Relaxed structures from a DFT study of the gas-phase protolysis ScBr3 + HI → ScBr2I + HBr

They can include metastable forms and fragments. Learned potentials proposed many of the starting structures.

The reactants' complex (3 Br, 1 H, 1 I and 1 Sc atoms, singlet), relaxed in ωB97X-D3(BJ):
6
pbc="F F F"
Sc -0.074 -0.166 -0.873
Br -2.49 0.026 -0.851
Br 0.952 -2.356 -1.15
Br 1.171 1.822 -1.484
I 0.524 -0.372 1.939
H -0.082 1.045 2.418
